Relaxed structures: P63mc CdSe(10-10) on Fm-3m NaBr(100)

3 cells of CdSe(10-10) on 5 of NaBr(100), with [1-210] along [011]; the film is strained by −1.5% and −3.8% in the plane and +3.0% along its normal. The learned potential PET-MAD placed the film on the substrate, for up to three pairs of terminations. DFT then relaxed up to 6 Å on each side of the interface, with the rest of the substrate held and the rest of the film rigid, and the same atoms of each slab alone.

The interface (35 Br, 36 Cd, 35 Na and 36 Se atoms), relaxed in r2SCAN+rVV10:
142
Lattice="4.165 0 0 0 20.8248 0 0 0 56" pbc="T T F"
Br 2.084 2.077 7.16
Br 2.084 6.242 7.16
Br 2.084 10.407 7.16
Br 2.084 14.572 7.16
Br 2.084 18.737 7.16
Na 0.003 4.162 7.29
Na 0.003 8.327 7.29
Na 0.003 12.492 7.29
Na 0.003 16.657 7.29
Na 0.003 20.822 7.29
Na 2.091 2.085 10.151
Br 0 4.162 10.188
Na 2.091 6.25 10.151
Br 0 8.327 10.188
Na 2.091 10.415 10.151
Br 0 12.492 10.188
Na 2.091 14.58 10.151
Br 0 16.657 10.188
Na 2.091 18.745 10.151
Br 0 20.822 10.188
Na 0 0 13.121
Br 2.083 2.083 13.121
Na 0 4.165 13.121
Br 2.083 6.247 13.121
Na 0 8.33 13.121
Br 2.083 10.412 13.121
Na 0 12.495 13.121
Br 2.083 14.577 13.121
Na 0 16.66 13.121
Br 2.083 18.742 13.121
Br 0 0 16.066
Na 2.083 2.083 16.066
Br 0 4.165 16.066
Na 2.083 6.247 16.066
Br 0 8.33 16.066
Na 2.083 10.412 16.066
Br 0 12.495 16.066
Na 2.083 14.577 16.066
Br 0 16.66 16.066
Na 2.083 18.742 16.066
Na 0 0 19.011
Br 2.083 2.083 19.011
Na 0 4.165 19.011
Br 2.083 6.247 19.011
Na 0 8.33 19.011
Br 2.083 10.412 19.011
Na 0 12.495 19.011
Br 2.083 14.577 19.011
Na 0 16.66 19.011
Br 2.083 18.742 19.011
Br 4.128 4.164 21.861
Na 2.076 14.598 21.866
Br 4.155 16.716 21.924
Na 2.052 2.079 21.982
Na 2.053 6.254 21.951
Na 2.085 10.432 21.984
Br 0.002 12.453 21.975
Na 2.073 18.741 22.018
Br 4.148 20.79 22.026
Br 4.152 8.396 22.066
Br 2.037 14.649 24.628
Na 4.079 4.138 24.731
Br 1.966 6.161 24.799
Br 2.001 2.141 24.879
Na 4.151 16.57 24.893
Na 4.131 0.067 25.006
Na 0.027 12.724 24.962
Na 4.092 8.189 25.095
Br 2.12 18.622 25.289
Br 2.318 10.563 25.545
Se 3.682 14.059 27.739
Se 3.651 0.312 27.866
Se 3.639 7.307 27.886
Cd 3.226 11.562 28.174
Cd 3.336 18.649 28.292
Cd 3.523 4.923 28.666
Cd 1.592 14.683 29.176
Cd 1.561 0.863 29.306
Cd 1.557 7.984 29.307
Se 1.294 17.389 29.265
Se 1.453 3.568 29.36
Se 1.185 10.582 29.413
Se 1.481 0.056 31.802
Se 1.48 7.044 31.782
Se 1.485 14.038 31.751
Cd 1.468 18.226 31.786
Cd 1.472 4.42 31.874
Cd 1.473 11.424 31.895
Cd 3.554 0.931 33.143
Cd 3.554 7.872 33.143
Cd 3.554 14.814 33.143
Se 3.554 3.562 33.193
Se 3.554 10.503 33.193
Se 3.554 17.445 33.193
Se 3.555 0.088 35.644
Se 3.555 7.03 35.644
Se 3.555 13.971 35.644
Cd 3.554 4.4 35.694
Cd 3.554 11.342 35.694
Cd 3.554 18.284 35.694
Cd 1.472 0.931 37.002
Cd 1.472 7.872 37.002
Cd 1.472 14.814 37.002
Se 1.472 3.562 37.053
Se 1.472 10.503 37.053
Se 1.472 17.445 37.053
Se 1.473 0.088 39.504
Se 1.473 7.03 39.504
Se 1.473 13.971 39.504
Cd 1.472 4.4 39.554
Cd 1.472 11.342 39.554
Cd 1.472 18.284 39.554
Cd 3.554 0.931 40.862
Se 3.554 3.562 40.912
Cd 3.554 7.872 40.862
Se 3.554 10.503 40.912
Cd 3.554 14.814 40.862
Se 3.554 17.445 40.912
Se 3.555 0.088 43.363
Cd 3.554 4.4 43.414
Se 3.555 7.03 43.363
Cd 3.554 11.342 43.414
Se 3.555 13.971 43.363
Cd 3.554 18.284 43.414
Cd 1.474 0.995 44.653
Cd 1.474 7.937 44.653
Cd 1.474 14.878 44.653
Se 1.472 3.618 44.819
Se 1.472 10.559 44.819
Se 1.472 17.501 44.819
Se 1.474 0.136 47.156
Se 1.474 7.077 47.156
Se 1.474 14.019 47.156
Cd 1.476 4.396 47.39
Cd 1.476 11.337 47.39
Cd 1.476 18.279 47.39
Cd 3.556 1.464 47.918
Cd 3.556 8.405 47.918
Cd 3.556 15.347 47.918
Se 3.558 3.792 48.849
Se 3.558 10.734 48.849
Se 3.558 17.675 48.849

The strained slab of P63mc CdSe(10-10) alone (36 Cd and 36 Se atoms), relaxed in r2SCAN+rVV10:
72
Lattice="4.165 0 0 0 20.8248 0 0 0 34.56" pbc="T T F"
Se 3.551 0.331 6.71
Se 3.551 7.272 6.71
Se 3.551 14.214 6.71
Cd 3.548 4.944 7.64
Cd 3.548 11.885 7.64
Cd 3.548 18.827 7.64
Cd 1.469 0.934 8.168
Cd 1.469 7.875 8.168
Cd 1.469 14.817 8.168
Se 1.466 3.615 8.402
Se 1.466 10.557 8.402
Se 1.466 17.498 8.402
Se 1.464 0.156 10.74
Se 1.464 7.098 10.74
Se 1.464 14.039 10.74
Cd 1.465 4.476 10.904
Cd 1.465 11.417 10.904
Cd 1.465 18.359 10.904
Cd 3.547 0.938 12.145
Cd 3.547 7.879 12.145
Cd 3.547 14.821 12.145
Se 3.547 3.568 12.195
Se 3.547 10.51 12.195
Se 3.547 17.452 12.195
Se 3.548 0.095 14.646
Se 3.548 7.037 14.646
Se 3.548 13.978 14.646
Cd 3.547 4.407 14.696
Cd 3.547 11.349 14.696
Cd 3.547 18.29 14.696
Cd 1.464 0.938 16.004
Cd 1.464 7.879 16.004
Cd 1.464 14.821 16.004
Se 1.464 3.568 16.055
Se 1.464 10.51 16.055
Se 1.464 17.452 16.055
Se 1.465 0.095 18.505
Se 1.465 7.037 18.505
Se 1.465 13.978 18.505
Cd 1.464 4.407 18.556
Cd 1.464 11.349 18.556
Cd 1.464 18.29 18.556
Cd 3.547 0.938 19.864
Se 3.547 3.568 19.914
Cd 3.547 7.879 19.864
Se 3.547 10.51 19.914
Cd 3.547 14.821 19.864
Se 3.547 17.452 19.914
Se 3.548 0.095 22.365
Cd 3.547 4.407 22.416
Se 3.548 7.037 22.365
Cd 3.547 11.349 22.416
Se 3.548 13.978 22.365
Cd 3.547 18.29 22.416
Cd 1.466 1.002 23.655
Cd 1.466 7.944 23.655
Cd 1.466 14.885 23.655
Se 1.464 3.624 23.821
Se 1.464 10.566 23.821
Se 1.464 17.508 23.821
Se 1.466 0.143 26.158
Se 1.466 7.084 26.158
Se 1.466 14.026 26.158
Cd 1.469 4.403 26.392
Cd 1.469 11.344 26.392
Cd 1.469 18.286 26.392
Cd 3.549 1.471 26.92
Cd 3.549 8.412 26.92
Cd 3.549 15.354 26.92
Se 3.551 3.799 27.851
Se 3.551 10.741 27.851
Se 3.551 17.682 27.851
